Relaxed structures from a DFT study of an adlayer of CH3CH(CH3)O on Si/Ti-terminated Ti5Si3(0001)

They can include metastable forms and reference structures, such as a clean host or a free molecule. Learned potentials proposed many of the starting structures, and made any amorphous part.

A slab (C27H63O9Si36Ti54, net moment 1.1 μB), relaxed in rev-vdW-DF2 with the first 48 atoms held:
189
Lattice="12.894 0 0 -6.447 11.1665 0 0 0 27.5" pbc="T T F"
Si 6.447 0.807 6
Si 2.525 1.458 6
Si 10.369 1.458 6
Ti 0 1.858 6
Ti 4.838 2.793 6
Ti 8.056 2.793 6
Si 0 4.529 6
Si 3.922 5.18 6
Si 8.972 5.18 6
Ti 6.447 5.58 6
Ti -1.609 6.515 6
Ti 1.609 6.515 6
Si 6.447 8.251 6
Si -2.525 8.902 6
Si 2.525 8.902 6
Ti 0 9.303 6
Ti -4.838 10.237 6
Ti 4.838 10.237 6
Ti 4.298 0 7.276
Ti 8.596 0 7.276
Ti -2.149 3.722 7.276
Ti 2.149 3.722 7.276
Ti -4.298 7.444 7.276
Ti 4.298 7.444 7.276
Ti 1.609 0.929 8.552
Ti 11.285 0.929 8.552
Ti 6.447 1.864 8.552
Si 3.922 2.264 8.552
Si 8.972 2.264 8.552
Si 0 2.915 8.552
Ti 4.838 4.651 8.552
Ti 8.056 4.651 8.552
Ti 0 5.586 8.552
Si -2.525 5.987 8.552
Si 2.525 5.987 8.552
Si 6.447 6.637 8.552
Ti -1.609 8.373 8.552
Ti 1.609 8.373 8.552
Ti 6.447 9.308 8.552
Si -3.922 9.709 8.552
Si 3.922 9.709 8.552
Si 0 10.36 8.552
Ti 4.298 0 9.829
Ti 8.596 0 9.829
Ti -2.149 3.722 9.829
Ti 2.149 3.722 9.829
Ti -4.298 7.444 9.829
Ti 4.298 7.444 9.829
Si 6.446 0.796 11.035
Ti 4.852 2.826 11.039
Ti 8.021 2.835 11.004
Si -0.001 4.519 11.035
Ti -1.595 6.548 11.039
Ti 1.575 6.558 11.004
Si 6.446 8.241 11.035
Ti -4.872 10.28 11.004
Ti 4.852 10.27 11.039
Ti -0.002 1.824 11.079
Ti 6.445 5.546 11.079
Ti -0.002 9.268 11.079
Si 2.563 1.497 11.212
Si 10.328 1.498 11.22
Si 3.881 5.22 11.221
Si 9.011 5.219 11.213
Si -2.565 8.942 11.221
Si 2.563 8.941 11.213
Ti 4.403 0.054 12.502
Ti 8.505 0.057 12.497
Ti -2.044 3.776 12.502
Ti 2.058 3.779 12.497
Ti 4.403 7.498 12.502
Ti 8.505 7.502 12.497
Ti 6.434 2.001 13.393
Si 9.023 2.354 13.397
Ti -0.013 5.723 13.393
Si 2.576 6.076 13.397
Ti 6.434 9.445 13.393
Si -3.871 9.798 13.397
Si 3.842 2.309 13.466
Si -2.605 6.031 13.466
Si 3.842 9.753 13.466
Si 0.027 2.872 13.594
Si 6.474 6.594 13.594
Si 0.027 10.316 13.594
Ti 11.289 0.956 14.041
Ti 4.842 4.678 14.041
Ti -1.605 8.401 14.04
Ti 1.619 0.965 14.289
Ti 8.066 4.688 14.289
Ti 1.62 8.41 14.288
O 6.449 3.469 14.798
O 0.002 7.191 14.798
O 6.449 10.914 14.798
H 5.742 1.585 15.322
H -0.705 5.307 15.322
H 5.742 9.029 15.323
H 8.066 1.064 15.637
H 1.619 4.786 15.637
H -4.828 8.508 15.637
O 10.841 1.464 15.741
O 4.394 5.186 15.741
O -2.053 8.909 15.741
C 6.345 2.408 15.819
C -0.102 6.131 15.819
C 6.345 9.853 15.819
H -0.244 3.472 15.961
H 6.204 7.194 15.961
H -0.243 10.916 15.961
O 1.963 1.244 16.076
O 8.41 4.966 16.076
O 1.963 8.688 16.075
C 7.685 1.872 16.272
H 8.419 2.678 16.278
C 1.238 5.594 16.272
H 1.972 6.4 16.278
C -5.209 9.316 16.272
H -4.475 10.122 16.278
H 10.22 3.287 16.357
H 3.773 7.009 16.357
H -2.673 10.732 16.357
H 4.505 3.132 16.636
H -1.942 6.855 16.636
H 4.506 10.577 16.637
C 10.877 2.48 16.727
C 4.43 6.202 16.727
C -2.016 9.924 16.727
C -0.611 3.005 16.881
H 2.732 3.55 16.935
C 5.836 6.727 16.882
H -3.715 7.272 16.936
C -0.61 10.449 16.881
H 2.733 10.995 16.935
C 5.503 2.873 16.973
C -0.943 6.595 16.973
C 5.504 10.317 16.974
H 0.054 2.166 17.092
H 6.501 5.888 17.093
H 0.054 9.61 17.092
H 7.569 1.485 17.29
H 1.122 5.207 17.29
H 7.569 8.929 17.29
H 12.41 0.035 17.421
H 3.513 1.104 17.375
C 2.466 1.449 17.393
H 5.962 3.757 17.421
H 9.96 4.826 17.375
C 8.913 5.171 17.393
H -0.485 7.479 17.421
H 3.513 8.549 17.375
C 2.466 8.894 17.392
H 5.887 0.005 17.709
H 5.45 2.078 17.731
H -0.56 3.727 17.709
H -0.997 5.801 17.731
H 5.887 7.449 17.709
H 5.45 9.523 17.731
C 2.478 2.917 17.789
C 8.925 6.639 17.79
C 2.478 10.361 17.789
H 9.414 1.617 18.143
C 10.428 2.015 18.118
H 2.966 5.339 18.143
C 3.981 5.737 18.117
H -3.48 9.062 18.143
C -2.466 9.46 18.117
H 1.509 3.236 18.189
H 7.956 6.958 18.189
H 1.509 10.68 18.188
H 8.092 3.331 18.311
H 1.646 7.053 18.311
H -4.802 10.775 18.311
C 1.741 0.678 18.504
H 11.111 1.248 18.506
C 8.188 4.4 18.504
H 4.663 4.97 18.506
C 1.742 8.123 18.504
H -1.783 8.692 18.506
H 3.228 3.067 18.578
H -3.219 6.789 18.579
H 3.229 10.511 18.578
H 0.744 1.099 18.695
H 7.191 4.82 18.695
H 0.744 8.543 18.695
H 10.476 2.873 18.803
H 4.029 6.595 18.803
H -2.418 10.318 18.803
H 2.325 0.803 19.431
H 8.771 4.525 19.431
H 2.325 8.247 19.43

A slab (Si36Ti54, net moment 1.9 μB), relaxed in rev-vdW-DF2 with the first 48 atoms held:
90
Lattice="12.894 0 0 -6.447 11.1665 0 0 0 27.5" pbc="T T F"
Si 6.447 0.807 6
Si 2.525 1.458 6
Si 10.369 1.458 6
Ti 0 1.858 6
Ti 4.838 2.793 6
Ti 8.056 2.793 6
Si 0 4.529 6
Si 3.922 5.18 6
Si 8.972 5.18 6
Ti 6.447 5.58 6
Ti -1.609 6.515 6
Ti 1.609 6.515 6
Si 6.447 8.251 6
Si -2.525 8.902 6
Si 2.525 8.902 6
Ti 0 9.303 6
Ti -4.838 10.237 6
Ti 4.838 10.237 6
Ti 4.298 0 7.276
Ti 8.596 0 7.276
Ti -2.149 3.722 7.276
Ti 2.149 3.722 7.276
Ti -4.298 7.444 7.276
Ti 4.298 7.444 7.276
Ti 1.609 0.929 8.552
Ti 11.285 0.929 8.552
Ti 6.447 1.864 8.552
Si 3.922 2.264 8.552
Si 8.972 2.264 8.552
Si 0 2.915 8.552
Ti 4.838 4.651 8.552
Ti 8.056 4.651 8.552
Ti 0 5.586 8.552
Si -2.525 5.987 8.552
Si 2.525 5.987 8.552
Si 6.447 6.637 8.552
Ti -1.609 8.373 8.552
Ti 1.609 8.373 8.552
Ti 6.447 9.308 8.552
Si -3.922 9.709 8.552
Si 3.922 9.709 8.552
Si 0 10.36 8.552
Ti 4.298 0 9.829
Ti 8.596 0 9.829
Ti -2.149 3.722 9.829
Ti 2.149 3.722 9.829
Ti -4.298 7.444 9.829
Ti 4.298 7.444 9.829
Si 6.447 0.772 11.093
Si 2.555 1.475 11.094
Si 10.339 1.475 11.093
Ti 0 1.826 11.081
Ti 4.865 2.809 11.082
Ti 8.028 2.81 11.081
Si 0 4.494 11.094
Si 3.891 5.198 11.093
Si 9.002 5.197 11.093
Ti 6.447 5.548 11.082
Ti -1.581 6.532 11.081
Ti 1.58 6.532 11.08
Si 6.447 8.216 11.094
Si -2.555 8.92 11.093
Si 2.555 8.919 11.093
Ti 0 9.27 11.081
Ti -4.866 10.254 11.08
Ti 4.866 10.253 11.081
Ti 4.298 0.001 12.54
Ti 8.596 0 12.54
Ti -2.149 3.722 12.539
Ti 2.149 3.721 12.539
Ti 4.299 7.445 12.54
Ti 8.595 7.443 12.539
Ti 1.625 0.938 13.471
Ti 11.268 0.939 13.471
Ti 6.447 1.845 13.469
Ti 4.821 4.661 13.469
Ti 8.072 4.66 13.469
Ti 0 5.568 13.472
Ti -1.625 8.382 13.471
Ti 1.625 8.382 13.471
Ti 6.447 9.291 13.471
Si 3.957 2.285 13.675
Si 8.937 2.284 13.672
Si 0 2.875 13.672
Si -2.49 6.007 13.672
Si 2.49 6.007 13.669
Si 6.447 6.597 13.675
Si -3.956 9.729 13.669
Si 3.957 9.729 13.672
Si 0 10.319 13.672
